Relaxed structures from a DFT study of the etch step (*O)3SiCl + H2O(g) → (*O)2SiCl(OH) + *OH (H2O breaking the Si-O back bond) on α-cristobalite SiO2(101) with 4.9 single silanols per nm²

They can include metastable forms, forms that only their symmetry keeps from distorting, and reference structures, such as a clean host or a free molecule. Many lattices were held, and may come from another functional. Learned potentials proposed many of the starting structures, and made any amorphous part.

A slab (1 Cl, 17 H, 64 O and 32 Si atoms), relaxed in r2SCAN+rVV10 with the first 40 atoms held:
114
Lattice="12.8567 0 0 -2.0524 12.6918 0 0 0 25" pbc="T T F"
H 7.08 2.814 6
H 3.353 5.987 6
H -0.375 9.16 6
H 8.755 12.333 6
H 1.73 0.184 6.474
H 10.859 3.357 6.474
H 7.132 6.53 6.474
H 3.405 9.703 6.474
O 5.86 1.102 7.332
O 2.133 4.275 7.332
O 11.262 7.448 7.332
O 7.535 10.621 7.332
Si 6.589 2.542 7.355
Si 2.862 5.715 7.355
Si -0.866 8.888 7.355
Si 8.264 12.061 7.355
Si 2.254 0.295 7.843
O 9.267 0.518 7.774
Si 11.383 3.467 7.843
O 5.539 3.691 7.774
Si 7.656 6.64 7.843
O 1.812 6.864 7.774
Si 3.929 9.813 7.843
O 10.941 10.037 7.774
O 0 2.816 7.898
O 9.129 5.989 7.898
O 5.402 9.162 7.898
O 1.675 12.335 7.898
Si 5.232 0.017 8.345
O 2.383 1.84 8.29
Si 1.505 3.19 8.345
O 11.512 5.013 8.29
Si 10.634 6.363 8.345
O 7.785 8.186 8.29
Si 6.907 9.536 8.345
O 4.058 11.358 8.29
O 7.806 2.577 8.414
O 4.078 5.75 8.414
O 0.351 8.923 8.414
O 9.481 12.096 8.414
Si 9.105 1.719 8.852
O 10.407 2.675 8.864
Si 5.378 4.892 8.854
O 6.682 5.844 8.865
Si 1.651 8.067 8.853
O 2.956 9.019 8.867
Si 10.781 11.239 8.852
O -0.771 12.193 8.866
O 5.259 0.657 9.829
O 1.521 3.837 9.82
O 10.653 7.007 9.824
O 6.91 10.17 9.825
O 5.182 4.307 10.35
O 8.919 1.145 10.352
O 1.445 7.51 10.357
O 10.589 10.671 10.353
O 0.013 2.197 11.221
Si 0.817 3.604 11.246
O 9.107 5.429 11.245
O 5.647 8.31 11.216
Si 6.23 9.831 11.246
Si 4.563 0.452 11.26
Si 9.962 6.807 11.263
O 1.829 11.68 11.317
O 3.434 1.593 11.5
O 5.032 10.884 11.507
O -0.192 4.822 11.559
O 8.987 8.05 11.584
Si 9.394 1.427 11.87
Si 5.64 4.441 11.899
Si 1.931 7.695 11.892
Si 11.057 10.911 11.885
O 7.13 3.847 12.119
O 3.413 7.092 12.088
O -0.322 10.31 12.132
O 10.831 0.768 12.178
O 9.567 3.007 12.161
O -1.685 12.481 12.243
O 2.031 9.252 12.32
O 5.654 0.689 12.433
Si 12.383 1.159 12.376
O 1.97 3.614 12.386
Si 8.657 4.329 12.352
O 5.731 5.972 12.379
O 11.121 6.793 12.396
Si 4.971 7.393 12.376
O 7.38 9.988 12.384
Si 1.227 10.646 12.416
H 4.68 10.853 12.411
Si 3.259 2.684 12.693
Si -0.412 5.921 12.731
Si 8.72 9.155 12.74
O 4.581 3.609 12.797
O 0.876 6.897 12.83
O 9.992 10.155 12.843
O 8.31 0.752 12.864
Si 6.849 0.554 13.486
O -0.218 1.85 13.831
O 8.869 4.96 13.838
O 5.132 8.143 13.811
O 1.411 11.326 13.891
H 0.699 1.806 14.146
O 2.88 1.932 14.09
O -0.762 5.176 14.137
H 6.037 8.199 14.149
O 4.588 11.736 14.105
H 9.777 4.925 14.172
O 8.374 8.432 14.159
H 3.251 1.056 14.253
H -0.389 4.297 14.282
H 2.279 11.2 14.294
H 8.81 7.597 14.361
H 5.256 11.384 14.701
Cl 6.597 1.898 14.985

A slab (1 Cl, 17 H, 64 O and 32 Si atoms), relaxed in r2SCAN+rVV10 with the first 40 atoms held:
114
Lattice="12.8567 0 0 -2.0524 12.6918 0 0 0 25" pbc="T T F"
H 7.08 2.814 6
H 3.353 5.987 6
H -0.375 9.16 6
H 8.755 12.333 6
H 1.73 0.184 6.474
H 10.859 3.357 6.474
H 7.132 6.53 6.474
H 3.405 9.703 6.474
O 5.86 1.102 7.332
O 2.133 4.275 7.332
O 11.262 7.448 7.332
O 7.535 10.621 7.332
Si 6.589 2.542 7.355
Si 2.862 5.715 7.355
Si -0.866 8.888 7.355
Si 8.264 12.061 7.355
Si 2.254 0.294 7.843
O 9.266 0.518 7.774
Si 11.383 3.467 7.843
O 5.539 3.691 7.774
Si 7.656 6.64 7.843
O 1.812 6.864 7.774
Si 3.929 9.813 7.843
O 10.942 10.037 7.774
O 0 2.816 7.898
O 9.129 5.989 7.898
O 5.402 9.162 7.898
O 1.675 12.335 7.898
Si 5.232 0.017 8.345
O 2.383 1.84 8.29
Si 1.505 3.19 8.345
O 11.512 5.013 8.29
Si 10.634 6.363 8.345
O 7.785 8.186 8.29
Si 6.907 9.536 8.345
O 4.058 11.358 8.29
O 7.806 2.577 8.414
O 4.078 5.75 8.414
O 0.351 8.923 8.414
O 9.48 12.096 8.414
Si 5.381 4.895 8.849
Si 1.65 8.065 8.848
Si 9.104 1.717 8.86
O 10.408 2.672 8.865
O 6.682 5.848 8.864
O 2.953 9.02 8.869
Si 10.782 11.239 8.853
O -0.77 12.194 8.869
O 5.223 0.658 9.829
O 1.522 3.829 9.825
O 10.669 7.018 9.817
O 6.921 10.187 9.817
O 5.202 4.315 10.347
O 1.435 7.475 10.335
O 8.909 1.159 10.369
O 10.609 10.667 10.356
O 0.005 2.194 11.23
Si 0.808 3.601 11.247
O 9.137 5.43 11.232
O 5.631 8.375 11.215
Si 4.571 0.534 11.291
Si 9.98 6.815 11.255
Si 6.255 9.879 11.252
O 3.437 1.673 11.521
O -0.201 4.824 11.547
O 5.093 10.959 11.539
O 1.865 11.759 11.465
O 8.998 8.05 11.573
Si 9.389 1.437 11.889
Si 5.673 4.499 11.885
Si 1.945 7.67 11.858
Si 11.075 10.904 11.89
O 3.427 7.065 12.039
O 7.149 3.882 12.131
O -0.297 10.314 12.149
O 10.826 0.763 12.179
O 9.581 3.017 12.175
O 2.043 9.235 12.246
O -1.683 12.475 12.248
O 5.789 6.038 12.331
O 5.703 0.865 12.393
Si 12.378 1.149 12.379
O 1.94 3.623 12.407
Si 8.681 4.347 12.352
O 11.14 6.808 12.389
Si 4.971 7.428 12.355
O 7.419 9.995 12.379
Si 1.26 10.627 12.438
H 4.841 10.998 12.482
Si 3.284 2.777 12.709
Si -0.402 5.925 12.72
Si 8.742 9.145 12.743
O 4.587 3.723 12.796
O 0.896 6.891 12.82
O 8.318 0.795 12.921
O 10.023 10.136 12.85
Si 6.837 0.606 13.494
O -0.229 1.833 13.84
O 8.9 5.003 13.829
O 5.05 8.149 13.806
O 1.551 11.196 13.951
O -0.752 5.186 14.13
O 4.631 11.78 14.079
H 0.67 1.755 14.188
O 2.997 2.077 14.152
H 9.808 4.965 14.163
H 5.929 8.336 14.159
O 8.419 8.403 14.154
H -0.367 4.315 14.284
H 8.72 7.493 14.263
H 3.732 11.527 14.343
H 3.764 1.82 14.675
H 1.155 10.708 14.679
Cl 6.512 1.925 15.02
